Relaxed surfaces of Ta11O2 (P1)

Miller indices refer to the conventional cell with roughly a = 7.5 Å, b = 7.5 Å, c = 8.2 Å, alpha = 103.3°, beta = 96.4°, gamma = 104.4°. A slab's termination, or an adsorbate's site, needn't be the most stable one. Unless it was free, the lattice is the bulk crystal's, which may come from another functional.

A (-113) slab with H added as an adsorbate (1 H, 16 O and 88 Ta atoms), relaxed in r2SCAN with the first 52 atoms held:
105
Lattice="9.1368 0 0 2.3029 19.8729 0 0 0 21.9722" pbc="T T F"
O 9.14 8.905 5.376
O 4.55 19.809 6.009
O 2.308 10.8 6.053
O 6.813 10.794 6.061
Ta 6.81 1.576 6.305
Ta 2.286 2.013 6.25
Ta 4.553 7.218 6.32
Ta 2.203 8.731 6.297
Ta 6.93 8.712 6.293
Ta 9.147 18.211 6.312
Ta 4.598 3.549 6.429
Ta 9.057 3.6 6.434
Ta 2.309 5.354 6.417
Ta 6.816 5.457 6.419
Ta 9.138 7.002 6.359
Ta 4.561 10.724 6.394
Ta 9.13 10.753 6.359
Ta 2.308 12.82 6.434
Ta 6.822 12.826 6.433
Ta 9.131 14.406 6.421
Ta 4.561 14.558 6.37
Ta 2.191 16.186 6.394
Ta 6.92 16.192 6.43
Ta 4.536 17.763 6.384
Ta 6.808 19.78 6.419
Ta 2.317 19.825 6.452
Ta 6.804 3.286 8.544
O 4.58 3.624 8.547
Ta 2.31 10.803 8.549
Ta 6.819 10.806 8.539
Ta 4.575 12.664 8.533
Ta 9.15 16.477 8.505
Ta 4.56 1.487 8.61
Ta 9.136 1.775 8.56
Ta 2.331 3.316 8.57
O 6.799 5.35 8.566
Ta 9.126 5.33 8.594
O 2.315 5.367 8.587
Ta 4.561 5.716 8.584
Ta 2.252 7.434 8.625
Ta 6.885 7.421 8.631
Ta 4.572 9.037 8.589
Ta 9.133 9.049 8.555
Ta 2.246 14.418 8.604
O 9.132 14.438 8.619
Ta 6.881 14.451 8.608
Ta 4.564 16.122 8.586
Ta 2.33 17.994 8.608
Ta 6.81 18.011 8.594
Ta 4.557 19.85 8.609
Ta 9.17 19.811 8.591
Ta 9.119 12.393 8.661
Ta 9.151 7.25 10.829
Ta 4.605 11.075 10.827
O 4.446 19.811 10.826
Ta 9.121 0.325 10.891
Ta 6.842 2.049 10.945
Ta 4.578 3.628 10.904
Ta 9.143 3.662 10.895
Ta 2.258 5.361 10.894
Ta 6.883 5.375 10.896
O 4.568 9.012 10.883
Ta 6.807 9.003 10.879
Ta 2.33 9.074 10.904
Ta 9.134 10.739 10.901
Ta 4.603 14.352 10.947
Ta 6.876 16.144 10.931
Ta 4.544 17.717 10.855
Ta 9.214 17.73 10.906
O 2.325 18.075 10.881
Ta 6.922 19.812 10.907
O 9.195 19.814 10.935
Ta 2.311 2.029 10.96
Ta 4.565 6.941 10.994
Ta 2.26 12.591 10.966
Ta 6.909 12.61 10.963
Ta 9.133 14.362 10.96
Ta 2.299 15.909 10.983
Ta 2.369 7.187 13.046
Ta 9.223 8.929 13.025
Ta 6.836 18.009 13.041
Ta 2.323 18.16 13.038
Ta 4.626 19.824 13.012
Ta 4.574 1.822 13.098
Ta 2.287 3.65 13.119
Ta 6.866 3.651 13.114
Ta 9.149 5.686 13.081
Ta 6.799 7.231 13.058
Ta 4.535 9.077 13.059
Ta 6.9 10.453 13.146
Ta 4.659 12.336 13.14
Ta 9.117 12.343 13.1
Ta 9.136 19.782 13.069
Ta 9.152 1.605 13.21
Ta 4.585 5.262 13.189
Ta 2.309 10.777 13.17
Ta 2.303 14.275 13.161
Ta 6.85 14.676 13.165
Ta 4.526 16.446 13.194
Ta 9.219 16.465 13.26
O 9.143 14.418 13.447
O 9.146 3.658 13.506
O 6.901 12.53 13.5
O 4.573 14.394 13.507
H 9.827 18.178 14.185

A (-113) slab (16 O and 88 Ta atoms), relaxed in r2SCAN with the first 52 atoms held:
104
Lattice="9.1368 0 0 2.3029 19.8729 0 0 0 21.9722" pbc="T T F"
O 9.138 3.647 6.01
O 6.898 12.55 5.99
O 4.554 14.398 6.021
O 9.176 14.406 6.04
Ta 9.138 1.589 6.269
Ta 4.571 5.262 6.314
Ta 6.902 10.461 6.311
Ta 2.297 10.791 6.327
Ta 4.531 16.45 6.298
Ta 9.207 16.464 6.274
Ta 4.568 1.83 6.385
Ta 2.287 3.653 6.385
Ta 6.851 3.653 6.387
Ta 9.143 5.681 6.393
Ta 2.364 7.166 6.422
Ta 6.79 7.208 6.417
Ta 9.216 8.91 6.429
Ta 4.528 9.094 6.394
Ta 4.658 12.346 6.372
Ta 9.113 12.355 6.415
Ta 2.291 14.286 6.376
Ta 6.857 14.682 6.384
Ta 6.867 18.014 6.425
Ta 2.304 18.155 6.436
Ta 4.617 19.821 6.433
Ta 9.122 19.791 6.427
Ta 2.318 2 8.536
Ta 6.822 2.013 8.542
Ta 4.552 6.971 8.505
O 4.565 9.016 8.548
Ta 9.131 0.294 8.583
Ta 4.566 3.627 8.612
Ta 9.142 3.616 8.578
Ta 2.252 5.385 8.628
Ta 6.879 5.381 8.618
Ta 9.145 7.243 8.634
Ta 2.313 9.029 8.558
Ta 6.816 8.996 8.563
Ta 9.133 10.7 8.581
Ta 2.243 12.59 8.573
Ta 6.9 12.572 8.558
Ta 4.603 14.389 8.576
Ta 9.127 14.428 8.558
Ta 2.296 15.938 8.557
Ta 6.872 16.227 8.607
Ta 4.54 17.737 8.623
Ta 9.204 17.767 8.597
O 2.316 18.075 8.62
O 4.535 19.801 8.6
Ta 6.861 19.782 8.573
O 9.188 19.819 8.579
Ta 4.583 11.056 8.661
Ta 6.891 14.41 10.841
O 9.126 14.427 10.786
Ta 4.56 19.81 10.835
Ta 4.541 1.47 10.904
Ta 9.135 1.747 10.919
Ta 2.326 3.301 10.912
O 4.57 3.643 10.925
O 6.771 5.344 10.886
Ta 9.113 5.323 10.858
O 2.369 5.374 10.912
Ta 4.562 5.759 10.911
Ta 2.243 7.469 10.899
Ta 6.875 7.464 10.885
Ta 9.129 9.081 10.881
Ta 9.119 12.354 10.91
Ta 2.231 14.389 10.855
Ta 4.555 16.107 10.87
Ta 2.331 18.039 10.904
Ta 6.807 18.023 10.917
Ta 9.163 19.813 10.917
Ta 6.803 3.25 10.96
Ta 4.558 9.087 10.979
Ta 2.29 10.786 10.97
Ta 6.829 10.788 10.973
Ta 4.567 12.644 11.009
Ta 9.154 16.491 10.99
Ta 4.591 3.552 13.048
Ta 9.06 3.597 13.029
Ta 6.815 5.453 13.042
Ta 9.132 14.417 13.041
Ta 6.914 16.166 13.025
Ta 2.306 5.342 13.063
Ta 9.135 6.98 13.103
Ta 4.557 10.741 13.146
Ta 2.292 12.823 13.06
Ta 6.829 12.827 13.054
Ta 4.553 14.557 13.109
Ta 2.193 16.181 13.062
Ta 4.536 17.76 13.086
Ta 2.329 19.832 13.052
Ta 6.797 19.771 13.089
Ta 6.807 1.57 13.192
Ta 2.289 1.992 13.231
Ta 4.549 7.221 13.194
Ta 2.187 8.735 13.227
Ta 6.935 8.719 13.225
Ta 9.126 10.741 13.161
Ta 9.146 18.205 13.183
O 2.294 10.807 13.474
O 6.822 10.803 13.466
O 4.549 19.793 13.536
O 9.123 8.856 14.106

A (101) slab (8 O and 44 Ta atoms), relaxed in r2SCAN with the first 27 atoms held:
52
Lattice="7.4559 0 0 -0.0152 11.6175 0 0 0 24.5594" pbc="T T F"
O 1.588 10.465 6.345
Ta 4.293 2.624 7.188
Ta 2.006 0.43 7.433
Ta 2.631 8.952 7.415
Ta 7.358 9.84 7.416
Ta 6.762 1.565 7.515
Ta 3.342 5.716 7.543
Ta 0.568 6.827 7.489
Ta 5.306 7.818 7.501
Ta 4.811 11.074 7.517
Ta 1.296 3.592 7.625
Ta 6.028 4.745 7.561
O 2.88 2.323 8.588
Ta 2.412 10.539 9.621
Ta 7.159 11.528 9.643
Ta 1.018 5.3 9.681
Ta 2.948 7.329 9.724
Ta 4.281 0.988 9.763
Ta 6.249 3.075 9.829
Ta 3.567 4.094 9.791
Ta 5.59 6.249 9.845
Ta 0.225 8.363 9.806
Ta 4.946 9.413 9.796
Ta 1.399 2.004 9.995
O 6.983 4.938 11.033
O 0.85 10.141 11.027
O 5.663 11.229 11.015
Ta 2.477 8.879 11.966
Ta 1.615 0.378 12.188
Ta 6.354 1.423 12.194
Ta 3.643 2.47 12.195
Ta 0.933 3.626 12.226
Ta 2.967 5.734 12.162
Ta 5.018 7.758 12.249
Ta 0.262 6.771 12.28
Ta 5.513 4.57 12.393
Ta 4.151 10.967 12.378
Ta 6.819 9.877 12.476
O 0.937 8.626 13.353
Ta 1.865 10.393 14.402
Ta 3.827 0.965 14.537
Ta 1.244 1.953 14.46
Ta 3.18 4.103 14.452
Ta 0.543 5.175 14.495
Ta 2.567 7.243 14.502
Ta 4.505 9.336 14.549
Ta 6.004 3.01 14.597
Ta 6.533 11.567 14.562
Ta 5.367 6.139 14.678
Ta 7.031 8.283 14.854
O 3.495 5.836 15.56
O 6.338 4.644 15.71

A (101) slab (8 O and 44 Ta atoms), relaxed in r2SCAN with the first 28 atoms held:
52
Lattice="7.4559 0 0 -0.0152 11.6175 0 0 0 24.5594" pbc="T T F"
O 6.299 4.642 6.384
O 3.486 5.833 6.492
Ta 6.997 8.259 7.24
Ta 5.33 6.125 7.433
Ta 3.788 0.946 7.507
Ta 5.965 2.998 7.474
Ta 4.474 9.33 7.529
Ta 6.51 11.552 7.518
Ta 1.199 1.95 7.587
Ta 3.141 4.101 7.589
Ta 0.51 5.169 7.592
Ta 2.539 7.221 7.555
Ta 1.822 10.376 7.64
O 0.909 8.62 8.719
Ta 6.785 9.853 9.626
Ta 5.475 4.516 9.714
Ta 4.133 10.971 9.677
Ta 1.57 0.369 9.828
Ta 3.596 2.459 9.835
Ta 0.24 6.765 9.835
Ta 6.325 1.439 9.886
Ta 0.916 3.607 9.857
Ta 2.953 5.719 9.88
Ta 4.991 7.768 9.851
Ta 2.459 8.887 10.084
O 6.983 4.938 11.027
O 0.85 10.141 11.033
O 5.663 11.229 11.045
Ta 1.375 2 12.075
Ta 6.226 3.091 12.236
Ta 5.567 6.239 12.224
Ta 4.274 0.98 12.282
Ta 3.554 4.091 12.28
Ta 2.91 7.315 12.328
Ta 0.163 8.364 12.268
Ta 4.925 9.407 12.261
Ta 0.982 5.26 12.42
Ta 2.385 10.519 12.425
Ta 7.123 11.488 12.469
O 2.859 2.31 13.471
Ta 1.286 3.563 14.459
Ta 6.008 4.735 14.509
Ta 3.306 5.712 14.522
Ta 4.782 11.074 14.54
Ta 1.977 0.409 14.618
Ta 6.737 1.564 14.556
Ta 0.523 6.822 14.579
Ta 5.263 7.804 14.564
Ta 2.599 8.93 14.635
Ta 7.314 9.814 14.671
Ta 4.271 2.61 14.872
O 1.559 10.449 15.708

A (101) slab with H added as an adsorbate (1 H, 8 O and 44 Ta atoms), relaxed in r2SCAN with the first 28 atoms held:
53
Lattice="7.4559 0 0 -0.0152 11.6175 0 0 0 24.5594" pbc="T T F"
O 6.299 4.642 6.384
O 3.486 5.833 6.492
Ta 6.997 8.259 7.24
Ta 5.33 6.125 7.433
Ta 3.788 0.946 7.507
Ta 5.965 2.998 7.474
Ta 4.474 9.33 7.529
Ta 6.51 11.552 7.518
Ta 1.199 1.95 7.587
Ta 3.141 4.101 7.589
Ta 0.51 5.169 7.592
Ta 2.539 7.221 7.555
Ta 1.822 10.376 7.64
O 0.909 8.62 8.719
Ta 6.785 9.853 9.626
Ta 5.475 4.516 9.714
Ta 4.133 10.971 9.677
Ta 1.57 0.369 9.828
Ta 3.596 2.459 9.835
Ta 0.24 6.765 9.835
Ta 6.325 1.439 9.886
Ta 0.916 3.607 9.857
Ta 2.953 5.719 9.88
Ta 4.991 7.768 9.851
Ta 2.459 8.887 10.084
O 6.983 4.938 11.027
O 0.85 10.141 11.033
O 5.663 11.229 11.045
Ta 6.233 3.099 12.237
Ta 5.541 6.223 12.213
Ta 0.139 8.369 12.214
Ta 4.901 9.414 12.239
Ta 4.264 0.974 12.251
Ta 1.521 2.066 12.328
Ta 3.526 4.118 12.255
Ta 2.893 7.327 12.294
Ta 0.95 5.3 12.403
Ta 2.36 10.495 12.443
Ta 7.11 11.531 12.498
Ta 6.647 1.656 14.511
Ta 3.947 2.535 14.507
Ta 5.884 4.654 14.526
Ta 3.289 5.817 14.529
Ta 4.725 11.078 14.523
Ta 0.441 6.872 14.57
Ta 5.235 7.774 14.567
O 1.635 2.103 14.733
Ta 1.174 4.034 14.73
Ta 2.638 8.877 14.665
Ta 7.269 9.712 14.651
Ta 1.975 0.135 14.757
H 1.63 5.664 15.732
O 1.441 10.208 15.823

A (101) slab with H added as an adsorbate (1 H, 8 O and 44 Ta atoms), relaxed in r2SCAN with the first 28 atoms held:
53
Lattice="7.4559 0 0 -0.0152 11.6175 0 0 0 24.5594" pbc="T T F"
O 6.299 4.642 6.384
O 3.486 5.833 6.492
Ta 6.997 8.259 7.24
Ta 5.33 6.125 7.433
Ta 3.788 0.946 7.507
Ta 5.965 2.998 7.474
Ta 4.474 9.33 7.529
Ta 6.51 11.552 7.518
Ta 1.199 1.95 7.587
Ta 3.141 4.101 7.589
Ta 0.51 5.169 7.592
Ta 2.539 7.221 7.555
Ta 1.822 10.376 7.64
O 0.909 8.62 8.719
Ta 6.785 9.853 9.626
Ta 5.475 4.516 9.714
Ta 4.133 10.971 9.677
Ta 1.57 0.369 9.828
Ta 3.596 2.459 9.835
Ta 0.24 6.765 9.835
Ta 6.325 1.439 9.886
Ta 0.916 3.607 9.857
Ta 2.953 5.719 9.88
Ta 4.991 7.768 9.851
Ta 2.459 8.887 10.084
O 6.983 4.938 11.027
O 0.85 10.141 11.033
O 5.663 11.229 11.045
Ta 4.275 0.975 12.227
Ta 1.511 2.043 12.246
Ta 6.233 3.09 12.248
Ta 3.522 4.096 12.224
Ta 5.532 6.215 12.212
Ta 0.12 8.368 12.25
Ta 4.88 9.404 12.241
Ta 2.855 7.319 12.306
Ta 0.968 5.252 12.433
Ta 2.353 10.524 12.445
Ta 7.129 11.524 12.463
Ta 3.215 5.74 14.444
Ta 6.597 1.563 14.525
Ta 5.937 4.695 14.534
Ta 0.429 6.809 14.541
Ta 4.617 11.035 14.512
Ta 4.039 2.572 14.552
Ta 1.268 3.528 14.607
Ta 5.196 7.776 14.552
Ta 2.474 8.897 14.635
Ta 7.205 9.858 14.644
Ta 1.902 0.423 14.798
H 5.486 9.543 15.57
O 2.34 2.178 15.68
O 1.41 10.355 15.745

A (101) slab (8 O and 44 Ta atoms), relaxed in r2SCAN with the first 28 atoms held:
52
Lattice="7.4559 0 0 -0.0152 11.6175 0 0 0 24.5594" pbc="T T F"
O 6.299 4.642 6.384
O 3.486 5.833 6.492
Ta 6.997 8.259 7.24
Ta 5.33 6.125 7.433
Ta 3.788 0.946 7.507
Ta 5.965 2.998 7.474
Ta 4.474 9.33 7.529
Ta 6.51 11.552 7.518
Ta 1.199 1.95 7.587
Ta 3.141 4.101 7.589
Ta 0.51 5.169 7.592
Ta 2.539 7.221 7.555
Ta 1.822 10.376 7.64
O 0.909 8.62 8.719
Ta 6.785 9.853 9.626
Ta 5.475 4.516 9.714
Ta 4.133 10.971 9.677
Ta 1.57 0.369 9.828
Ta 3.596 2.459 9.835
Ta 0.24 6.765 9.835
Ta 6.325 1.439 9.886
Ta 0.916 3.607 9.857
Ta 2.953 5.719 9.88
Ta 4.991 7.768 9.851
Ta 2.459 8.887 10.084
O 6.983 4.938 11.027
O 0.85 10.141 11.033
O 5.663 11.229 11.045
Ta 6.234 3.098 12.242
Ta 5.533 6.219 12.202
Ta 0.138 8.368 12.222
Ta 4.904 9.413 12.237
Ta 4.264 0.972 12.25
Ta 1.519 2.071 12.316
Ta 3.525 4.115 12.251
Ta 2.894 7.333 12.287
Ta 0.962 5.319 12.378
Ta 2.361 10.499 12.445
Ta 7.112 11.535 12.508
Ta 6.62 1.648 14.528
Ta 3.933 2.531 14.51
Ta 5.895 4.661 14.523
Ta 3.263 5.821 14.532
Ta 4.711 11.081 14.522
Ta 0.453 6.855 14.563
Ta 5.222 7.754 14.556
Ta 1.16 4.018 14.676
Ta 2.613 8.848 14.671
Ta 7.243 9.706 14.659
Ta 1.957 0.132 14.77
O 1.722 2.109 14.857
O 1.425 10.198 15.822

A (22-1) slab (20 O and 110 Ta atoms), relaxed in r2SCAN with the first 26 atoms held:
130
Lattice="11.7829 0 0 4.664 15.5532 0 0 0 24.1402" pbc="T T F"
Ta 3.975 0.738 12.048
Ta 8.559 6.378 12.018
Ta 11.139 7.775 12.026
Ta 13.732 9.248 12.035
Ta 4.704 10.488 12.039
O 8.7 11.358 12.02
Ta 6.809 12.186 12.026
Ta 9.631 13.421 12.048
Ta 10.167 0.75 12.073
Ta 0.94 2.144 12.066
Ta 6.807 2.117 12.073
Ta 3.753 3.422 12.066
Ta 9.285 3.564 12.062
O 1.842 4.274 12.087
Ta 6.027 4.985 12.076
Ta 11.634 5.052 12.068
Ta 2.645 6.371 12.107
Ta 5.276 7.757 12.092
Ta 7.834 9.24 12.093
Ta 10.581 10.487 12.104
O 14.6 11.331 12.104
Ta 12.719 12.15 12.122
Ta 15.493 13.453 12.092
Ta 12.459 14.836 12.076
Ta 6.209 14.901 12.058
O 10.538 15.53 12.06
O 7.662 4.344 7.212
O 16.369 15.497 7.242
O 8.749 11.355 7.321
O 14.627 11.398 7.261
Ta 11.925 5.036 7.542
Ta 5.694 5.08 7.506
Ta 2.737 6.402 7.538
Ta 5.274 7.788 7.55
Ta 7.784 9.24 7.534
Ta 10.627 10.473 7.53
Ta 15.526 13.442 7.549
Ta 12.04 14.949 7.502
Ta 4.334 0.756 7.592
Ta 9.841 0.774 7.584
Ta 6.83 2.125 7.561
Ta 0.855 2.243 7.578
Ta 8.485 6.441 7.606
Ta 11.175 7.768 7.597
Ta 13.681 9.226 7.611
Ta 4.674 10.505 7.609
Ta 12.757 12.21 7.575
Ta 9.668 13.489 7.638
Ta 6.528 14.887 7.641
Ta 9.553 3.538 7.667
Ta 3.32 3.602 7.683
Ta 6.861 12.155 7.691
Ta 11.738 0.027 9.736
Ta 2.541 1.46 9.739
Ta 5.331 2.725 9.737
Ta 7.423 4.43 9.694
Ta 10.204 5.691 9.746
Ta 9.242 8.548 9.739
Ta 9.029 11.22 9.737
Ta 13.833 14.18 9.682
Ta 8.427 1.478 9.807
Ta 11.198 2.721 9.83
O 9.298 3.575 9.824
Ta 1.511 4.394 9.838
Ta 4.316 5.681 9.832
Ta 6.816 7.138 9.762
Ta 13.076 7.071 9.785
O 11.132 7.743 9.779
Ta 3.673 8.535 9.771
Ta 6.243 9.919 9.781
Ta 12.105 9.896 9.785
Ta 14.555 11.355 9.8
O 7.109 12.076 9.843
Ta 11.302 12.781 9.799
Ta 5.109 12.856 9.754
Ta 7.967 14.148 9.822
Ta 10.565 15.549 9.8
O 3.421 3.577 9.883
O 3.412 3.591 14.249
Ta 8.433 1.445 14.319
Ta 11.225 2.683 14.302
O 9.323 3.512 14.307
Ta 1.493 4.412 14.335
Ta 4.329 5.641 14.327
Ta 12.689 7.125 14.344
O 5.256 7.729 14.324
Ta 8.659 11.332 14.324
O 13.003 12.053 14.332
Ta 7.951 14.157 14.289
Ta 10.529 15.547 14.311
Ta 2.545 1.446 14.383
Ta 5.311 2.702 14.412
Ta 7.45 4.346 14.424
Ta 10.198 5.674 14.403
Ta 7.194 7.025 14.362
Ta 3.351 8.516 14.359
Ta 9.549 8.518 14.39
Ta 6.216 9.863 14.361
Ta 12.133 9.91 14.356
Ta 14.913 11.195 14.391
Ta 5.396 12.755 14.367
Ta 11.004 12.828 14.366
Ta 13.856 14.135 14.435
Ta 4.663 15.525 14.383
Ta 9.859 0.681 16.508
Ta 9.591 3.457 16.471
Ta 3.291 3.6 16.467
Ta 2.635 6.372 16.494
Ta 5.312 7.703 16.492
Ta 7.828 9.197 16.545
Ta 10.59 10.527 16.537
Ta 12.75 12.187 16.47
Ta 9.549 13.503 16.543
Ta 6.583 14.851 16.539
Ta 4.315 0.777 16.555
Ta 6.857 2.065 16.577
Ta 0.859 2.183 16.555
Ta 5.75 4.987 16.583
Ta 11.916 4.986 16.643
Ta 8.555 6.382 16.583
Ta 11.123 7.76 16.577
Ta 13.609 9.183 16.569
Ta 4.7 10.414 16.596
Ta 6.841 12.107 16.579
Ta 15.656 13.371 16.556
Ta 12.03 14.886 16.601
O 14.648 11.395 16.82
O 7.7 4.238 16.932
O 8.713 11.307 16.855
O 16.405 15.447 16.857

A (-113) slab (20 O and 110 Ta atoms), relaxed in r2SCAN with the first 26 atoms held:
130
Lattice="9.1368 0 0 2.3029 19.8729 0 0 0 24.2776" pbc="T T F"
Ta 4.56 1.487 12.112
Ta 9.126 5.33 12.129
O 2.315 5.367 12.135
Ta 4.561 5.716 12.139
Ta 2.252 7.434 12.098
Ta 6.885 7.421 12.091
Ta 4.572 9.037 12.133
Ta 9.119 12.393 12.061
Ta 2.246 14.418 12.118
O 9.132 14.438 12.103
Ta 6.881 14.451 12.114
Ta 4.564 16.122 12.136
Ta 2.33 17.994 12.114
Ta 6.81 18.011 12.129
Ta 4.557 19.85 12.113
Ta 9.17 19.811 12.132
Ta 9.136 1.775 12.162
Ta 2.331 3.316 12.153
Ta 6.804 3.286 12.178
O 4.58 3.624 12.175
O 6.799 5.35 12.156
Ta 9.133 9.049 12.167
Ta 2.31 10.803 12.173
Ta 6.819 10.806 12.183
Ta 4.575 12.664 12.19
Ta 9.15 16.477 12.217
O 10.017 14.328 6.48
O 6.916 12.533 6.985
O 4.644 14.389 7.051
O 9.141 3.657 7.235
Ta 9.133 1.582 7.52
Ta 4.588 5.219 7.536
Ta 4.721 12.276 7.514
Ta 9.018 12.877 7.477
Ta 2.592 14.267 7.495
Ta 9.258 15.984 7.484
Ta 4.548 16.492 7.495
Ta 4.569 1.804 7.63
Ta 2.284 3.63 7.615
Ta 6.867 3.605 7.618
Ta 9.132 5.697 7.628
Ta 9.19 8.752 7.634
Ta 6.995 10.522 7.599
Ta 2.209 10.831 7.65
Ta 2.421 7.159 7.685
Ta 6.76 7.261 7.658
Ta 4.542 9.191 7.671
Ta 6.741 14.6 7.664
Ta 6.923 17.975 7.727
Ta 2.246 18.125 7.68
Ta 4.609 19.751 7.706
Ta 9.133 19.84 7.683
Ta 4.566 6.964 9.734
Ta 9.12 10.772 9.723
Ta 2.331 15.889 9.729
Ta 9.127 0.3 9.841
Ta 2.306 2.023 9.773
Ta 6.842 2.016 9.796
Ta 4.575 3.61 9.844
Ta 9.137 3.659 9.848
Ta 6.88 5.375 9.835
O 4.571 9.043 9.848
Ta 6.818 9.01 9.848
Ta 2.313 9.068 9.816
Ta 2.253 12.612 9.755
Ta 9.119 14.38 9.826
Ta 9.214 17.685 9.794
Ta 6.894 19.782 9.841
Ta 2.263 5.364 9.859
Ta 9.144 7.228 9.903
Ta 4.593 11.112 9.895
Ta 6.91 12.615 9.88
Ta 4.634 14.34 9.864
Ta 6.876 16.183 9.861
Ta 4.532 17.709 9.875
O 2.299 18.044 9.857
O 4.489 19.799 9.855
O 9.204 19.778 9.871
Ta 6.817 1.672 14.431
Ta 4.595 3.583 14.427
Ta 2.295 5.365 14.441
Ta 6.817 5.357 14.364
Ta 9.108 6.887 14.436
O 9.148 9.055 14.443
O 2.216 10.765 14.404
Ta 4.549 10.761 14.411
O 6.915 10.796 14.436
Ta 2.307 12.886 14.424
Ta 6.81 12.892 14.441
Ta 4.559 14.503 14.429
Ta 4.554 17.773 14.448
Ta 2.317 19.843 14.383
Ta 6.801 19.812 14.401
O 4.556 19.85 14.366
Ta 2.28 2.041 14.533
Ta 9.069 3.569 14.459
Ta 4.567 7.167 14.47
Ta 2.239 8.664 14.504
Ta 6.887 8.719 14.464
Ta 9.128 11.174 14.464
Ta 9.131 14.501 14.506
Ta 2.26 16.206 14.511
Ta 6.864 16.206 14.486
Ta 9.134 18.054 14.578
Ta 4.452 1.717 16.612
Ta 9.176 1.721 16.589
Ta 9.051 5.313 16.636
Ta 4.602 5.389 16.608
Ta 4.494 9.007 16.571
Ta 9.159 8.995 16.588
Ta 6.888 10.756 16.605
Ta 2.245 10.889 16.578
Ta 2.259 18.255 16.601
Ta 6.865 18.251 16.612
Ta 4.556 19.843 16.597
Ta 6.816 0.119 16.675
Ta 6.794 3.306 16.661
Ta 2.283 3.767 16.738
Ta 2.228 6.982 16.742
Ta 4.573 12.404 16.667
Ta 9.12 12.657 16.748
Ta 4.565 16.186 16.712
Ta 9.121 16.155 16.7
Ta 6.868 7.409 16.794
Ta 2.377 14.151 16.775
Ta 6.751 14.165 16.773
O 2.249 16.23 17.026
O 6.86 16.235 17.043
O 6.815 5.339 17.126
O 4.553 14.287 17.655

A (101) slab (12 O and 66 Ta atoms), relaxed in r2SCAN with the first 26 atoms held:
78
Lattice="7.4559 0 0 -0.0152 11.6175 0 0 0 28.308" pbc="T T F"
Ta 0.555 5.175 12.283
Ta 5.303 6.164 12.305
Ta 6.603 11.554 12.343
Ta 1.092 1.965 12.386
Ta 2.41 7.242 12.425
Ta 3.734 0.885 12.507
Ta 5.825 3 12.467
Ta 3.09 4.049 12.457
Ta 4.378 9.329 12.491
Ta 1.695 10.348 12.453
Ta 6.984 8.258 12.656
O 6.45 4.778 13.688
O 3.807 5.866 13.676
O 5.111 11.191 13.694
Ta 0.602 3.523 14.637
Ta 1.097 0.356 14.841
Ta 4.453 7.692 14.835
Ta 5.84 1.401 14.886
Ta 3.135 2.404 14.87
Ta 7.154 6.623 14.893
Ta 1.725 8.713 14.887
Ta 6.501 9.861 14.864
Ta 2.277 5.607 15.044
Ta 3.604 10.77 15.008
Ta 4.929 4.489 15.095
O 6.561 3.219 16.025
O 0.22 10.082 6.629
O 3.738 10.832 6.712
Ta 0.913 5.165 7.457
Ta 1.922 10.581 7.555
Ta 7.385 8.362 7.695
Ta 4.004 0.985 7.793
Ta 1.316 1.979 7.844
Ta 3.397 4.046 7.775
Ta 2.634 7.23 7.78
Ta 4.597 9.348 7.827
Ta 6.702 11.537 7.752
Ta 6.031 3.022 7.873
Ta 5.346 6.202 7.891
O 6.898 4.919 8.799
Ta 2.409 8.935 9.81
Ta 0.88 3.582 10.015
Ta 2.888 5.691 10.047
Ta 0.201 6.759 10.028
Ta 1.547 0.403 10.083
Ta 6.277 1.464 10.058
Ta 3.548 2.464 10.131
Ta 4.967 7.777 10.073
Ta 6.995 9.87 10.079
Ta 4.276 10.987 10.113
Ta 5.44 4.53 10.215
O 0.989 8.548 11.231
Ta 3.465 0.794 17.134
Ta 6.157 11.412 17.132
Ta 0.569 1.884 17.248
Ta 6.648 8.222 17.215
Ta 2.53 3.946 17.273
Ta 7.315 5.008 17.267
Ta 4.557 6.127 17.316
Ta 1.849 7.146 17.315
Ta 3.921 9.26 17.322
Ta 1.261 10.331 17.308
Ta 5.142 2.923 17.468
O 1.949 0.538 18.515
O 4.62 11.071 18.569
Ta 6.877 6.633 19.434
Ta 5.491 1.324 19.51
Ta 2.74 2.355 19.488
Ta 6.195 9.766 19.514
Ta 0.073 3.397 19.584
Ta 1.987 5.464 19.607
Ta 1.3 8.64 19.552
Ta 4.768 4.537 19.711
Ta 4.067 7.638 19.81
Ta 0.498 0.201 19.899
Ta 3.132 10.592 19.892
O 3.674 5.92 20.733
O 4.48 9.424 20.753
